Relaxed structures: Pd3AuP8

The amount of S in Pd3AuP8 was varied, by putting it in place of one P atom (next to 1 P and 3 Pd) in cells of 48, 24 and 12 atoms. In each cell the atoms and the lattice relaxed.

Pd3AuP8 (R-3), relaxed in rev-vdW-DF2 (VASP):
{"group": "R-3", "cell": {"a": 8.195, "c": 10.084}, "sites": [["Au", "3b", 0, 0, 0.5], ["P", "6c", 0, 0, 0.1095], ["P", "18f", 0.0195, 0.2654, 0.3672], ["Pd", "9d", 0, 0.5, 0.5]]}

Pd3AuP8 (R-3), relaxed in LAK (VASP):
{"group": "R-3", "cell": {"a": 8.314, "c": 10.227}, "sites": [["Au", "3b", 0, 0, 0.5], ["P", "6c", 0, 0, 0.1058], ["P", "18f", 0.0243, 0.2666, 0.3665], ["Pd", "9d", 0, 0.5, 0.5]]}

Pd3AuP8 (R-3), relaxed in HSEsol+SOC (our DFT code):
{"group": "R-3", "cell": {"a": 8.066, "c": 9.938}, "sites": [["Au", "3b", 0, 0, 0.5], ["P", "6c", 0, 0, 0.11], ["P", "18f", 0.0185, 0.2645, 0.3675], ["Pd", "9d", 0, 0.5, 0.5]]}

Pd3AuP8 (R-3), relaxed in HSE06 (our DFT code):
{"group": "R-3", "cell": {"a": 8.129, "c": 10.014}, "sites": [["Au", "3b", 0, 0, 0.5], ["P", "6c", 0, 0, 0.1094], ["P", "18f", 0.0195, 0.2652, 0.3672], ["Pd", "9d", 0, 0.5, 0.5]]}

S substituting for P (next to 1 P and 3 Pd) in Pd3AuP8 (R-3), 3.12% S, relaxed in r2SCAN (our DFT code):
{"group": "R3", "cell": {"a": 16.438, "c": 10.033}, "sites": [["Au", "3a", 0, 0, 0.5004], ["Au", "9b", 0.0001, 0.5001, 0.5003], ["P", "3a", 0, 0, 0.1087], ["P", "9b", 0, 0.5001, 0.8902], ["P", "9b", 0.0008, 0.5001, 0.1085], ["P", "9b", 0.0102, 0.3773, 0.6329], ["P", "9b", 0.0106, 0.8775, 0.6332], ["P", "9b", 0.0336, 0.8218, 0.9661], ["P", "9b", 0.0435, 0.7004, 0.7012], ["P", "9b", 0.0445, 0.2005, 0.7006], ["P", "9b", 0.1329, 0.0106, 0.3672], ["P", "9b", 0.1555, 0.4544, 0.7008], ["P", "9b", 0.1773, 0.7107, 0.9658], ["Pd", "9b", 0.0002, 0.7504, 0.5], ["Pd", "9b", 0.0832, 0.1669, 0.1658], ["Pd", "9b", 0.0836, 0.4167, 0.1664], ["Pd", "9b", 0.1704, 0.0851, 0.8331], ["S", "3a", 0, 0, 0.895]]}

S substituting for P (next to 1 P and 3 Pd) in Pd3AuP8 (R-3), 3.12% S, relaxed in PBEsol (our DFT code):
{"group": "R3", "cell": {"a": 16.285, "c": 9.963}, "sites": [["Au", "3a", 0, 0, 0.5004], ["Au", "9b", 0, 0.5001, 0.5003], ["P", "3a", 0, 0, 0.1103], ["P", "9b", 0, 0.5001, 0.8888], ["P", "9b", 0.0006, 0.5001, 0.11], ["P", "9b", 0.009, 0.3766, 0.6325], ["P", "9b", 0.0095, 0.8768, 0.6328], ["P", "9b", 0.034, 0.8229, 0.9658], ["P", "9b", 0.0429, 0.7009, 0.7015], ["P", "9b", 0.0437, 0.2008, 0.7009], ["P", "9b", 0.1324, 0.0094, 0.3674], ["P", "9b", 0.1566, 0.4552, 0.7011], ["P", "9b", 0.1762, 0.71, 0.9656], ["Pd", "9b", 0.0002, 0.7504, 0.5], ["Pd", "9b", 0.0832, 0.1668, 0.1658], ["Pd", "9b", 0.0836, 0.4167, 0.1664], ["Pd", "9b", 0.1696, 0.0848, 0.8333], ["S", "3a", 0, 0, 0.8926]]}

S substituting for P (next to 1 P and 3 Pd) in Pd3AuP8 (R-3), 3.12% S, relaxed in HSE06 (our DFT code):
{"group": "R3", "cell": {"a": 16.327, "c": 9.971}, "sites": [["Au", "3a", 0, 0, 0.5005], ["Au", "9b", 0.0001, 0.5002, 0.5003], ["P", "3a", 0, 0, 0.109], ["P", "9b", 0.0001, 0.5001, 0.8895], ["P", "9b", 0.001, 0.5002, 0.1094], ["P", "9b", 0.0096, 0.377, 0.6326], ["P", "9b", 0.01, 0.8771, 0.633], ["P", "9b", 0.0338, 0.8223, 0.9659], ["P", "9b", 0.0431, 0.7006, 0.7014], ["P", "9b", 0.0441, 0.2007, 0.7007], ["P", "9b", 0.1326, 0.0099, 0.3674], ["P", "9b", 0.156, 0.4547, 0.7009], ["P", "9b", 0.1768, 0.7103, 0.9656], ["Pd", "9b", 0.0001, 0.7505, 0.5001], ["Pd", "9b", 0.0832, 0.167, 0.1657], ["Pd", "9b", 0.0837, 0.4166, 0.1663], ["Pd", "9b", 0.1702, 0.0851, 0.8333], ["S", "3a", 0, 0, 0.8939]]}

S substituting for P (next to 1 P and 3 Pd) in Pd3AuP8 (R-3), 6.25% S, relaxed in r2SCAN (our DFT code):
{"group": "R3", "cell": {"a": 8.247, "c": 20.0}, "sites": [["Au", "3a", 0, 0, 0.2498], ["Au", "3a", 0, 0, 0.7498], ["P", "3a", 0, 0, 0.4449], ["P", "3a", 0, 0, 0.5553], ["P", "3a", 0, 0, 0.9459], ["P", "9b", 0.0212, 0.2655, 0.8165], ["P", "9b", 0.0213, 0.265, 0.3161], ["P", "9b", 0.0885, 0.6887, 0.8503], ["P", "9b", 0.0901, 0.6896, 0.3504], ["Pd", "9b", 0.1666, 0.8331, 0.5837], ["Pd", "9b", 0.1697, 0.83, 0.084], ["S", "3a", 0, 0, 0.0515]]}

S substituting for P (next to 1 P and 3 Pd) in Pd3AuP8 (R-3), 6.25% S, relaxed in PBEsol (our DFT code):
{"group": "R3", "cell": {"a": 8.167, "c": 19.865}, "sites": [["Au", "3a", 0, 0, 0.2497], ["Au", "3a", 0, 0, 0.7499], ["P", "3a", 0, 0, 0.4441], ["P", "3a", 0, 0, 0.5559], ["P", "3a", 0, 0, 0.9451], ["P", "9b", 0.019, 0.2641, 0.3159], ["P", "9b", 0.0192, 0.2648, 0.8163], ["P", "9b", 0.0869, 0.6864, 0.8505], ["P", "9b", 0.0888, 0.6874, 0.3505], ["Pd", "9b", 0.1666, 0.8332, 0.5837], ["Pd", "9b", 0.1689, 0.8308, 0.0838], ["S", "3a", 0, 0, 0.0529]]}

S substituting for P (next to 1 P and 3 Pd) in Pd3AuP8 (R-3), 6.25% S, relaxed in HSE06 (our DFT code):
{"group": "R3", "cell": {"a": 8.199, "c": 19.839}, "sites": [["Au", "3a", 0, 0, 0.25], ["Au", "3a", 0, 0, 0.7498], ["P", "3a", 0, 0, 0.4437], ["P", "3a", 0, 0, 0.5553], ["P", "3a", 0, 0, 0.9454], ["P", "9b", 0.0199, 0.2645, 0.3161], ["P", "9b", 0.02, 0.2652, 0.8164], ["P", "9b", 0.0882, 0.688, 0.8506], ["P", "9b", 0.0899, 0.6891, 0.3506], ["Pd", "9b", 0.0003, 0.5005, 0.2503], ["Pd", "9b", 0.1688, 0.8305, 0.0842], ["S", "3a", 0, 0, 0.0513]]}

S substituting for P (next to 1 P and 3 Pd) in Pd3AuP8 (R-3), 12.5% S, relaxed in r2SCAN (our DFT code):
{"group": "R3", "cell": {"a": 8.324, "c": 9.896}, "sites": [["Au", "3a", 0, 0, 0.4992], ["P", "3a", 0, 0, 0.8907], ["P", "9b", 0.0247, 0.268, 0.3679], ["P", "9b", 0.0907, 0.6892, 0.2988], ["Pd", "9b", 0.007, 0.5032, 0.5022], ["S", "3a", 0, 0, 0.1036]]}

S substituting for P (next to 1 P and 3 Pd) in Pd3AuP8 (R-3), 12.5% S, relaxed in PBEsol (our DFT code):
{"group": "R3", "cell": {"a": 8.237, "c": 9.832}, "sites": [["Au", "3a", 0, 0, 0.4992], ["P", "3a", 0, 0, 0.8886], ["P", "9b", 0.0224, 0.2671, 0.3684], ["P", "9b", 0.0892, 0.687, 0.2983], ["Pd", "9b", 0.0052, 0.5024, 0.5018], ["S", "3a", 0, 0, 0.1066]]}

S substituting for P (next to 1 P and 3 Pd) in Pd3AuP8 (R-3), 12.5% S, relaxed in rev-vdW-DF2 (VASP):
{"group": "R3", "cell": {"a": 8.322, "c": 9.919}, "sites": [["Au", "3a", 0, 0, 0.4991], ["P", "3a", 0, 0, 0.8896], ["P", "9b", 0.0234, 0.2676, 0.3681], ["P", "9b", 0.0898, 0.688, 0.2985], ["Pd", "9b", 0.0059, 0.5028, 0.5019], ["S", "3a", 0, 0, 0.1057]]}

S substituting for P (next to 1 P and 3 Pd) in Pd3AuP8 (R-3), 12.5% S, relaxed in LAK (VASP):
{"group": "R3", "cell": {"a": 8.483, "c": 10.036}, "sites": [["Au", "3a", 0, 0, 0.4991], ["P", "3a", 0, 0, 0.8937], ["P", "9b", 0.0289, 0.2694, 0.3673], ["P", "9b", 0.0937, 0.6931, 0.2997], ["Pd", "9b", 0.0092, 0.5043, 0.5027], ["S", "3a", 0, 0, 0.0985]]}

S substituting for P (next to 1 P and 3 Pd) in Pd3AuP8 (R-3), 12.5% S, relaxed in HSEsol+SOC (our DFT code):
{"group": "R3", "cell": {"a": 8.23, "c": 9.688}, "sites": [["Au", "3a", 0, 0, 0.4999], ["P", "3a", 0, 0, 0.8866], ["P", "9b", 0.0238, 0.2671, 0.3692], ["P", "9b", 0.0894, 0.6872, 0.2985], ["Pd", "9b", 0.0043, 0.5016, 0.5024], ["S", "3a", 0, 0, 0.103]]}

S substituting for P (next to 1 P and 3 Pd) in Pd3AuP8 (R-3), 12.5% S, relaxed in HSE06 (our DFT code):
{"group": "R3", "cell": {"a": 8.302, "c": 9.762}, "sites": [["Au", "3a", 0, 0, 0.4998], ["P", "3a", 0, 0, 0.8877], ["P", "9b", 0.0249, 0.268, 0.3688], ["P", "9b", 0.0898, 0.6882, 0.2989], ["Pd", "9b", 0.0052, 0.5021, 0.5025], ["S", "3a", 0, 0, 0.1018]]}
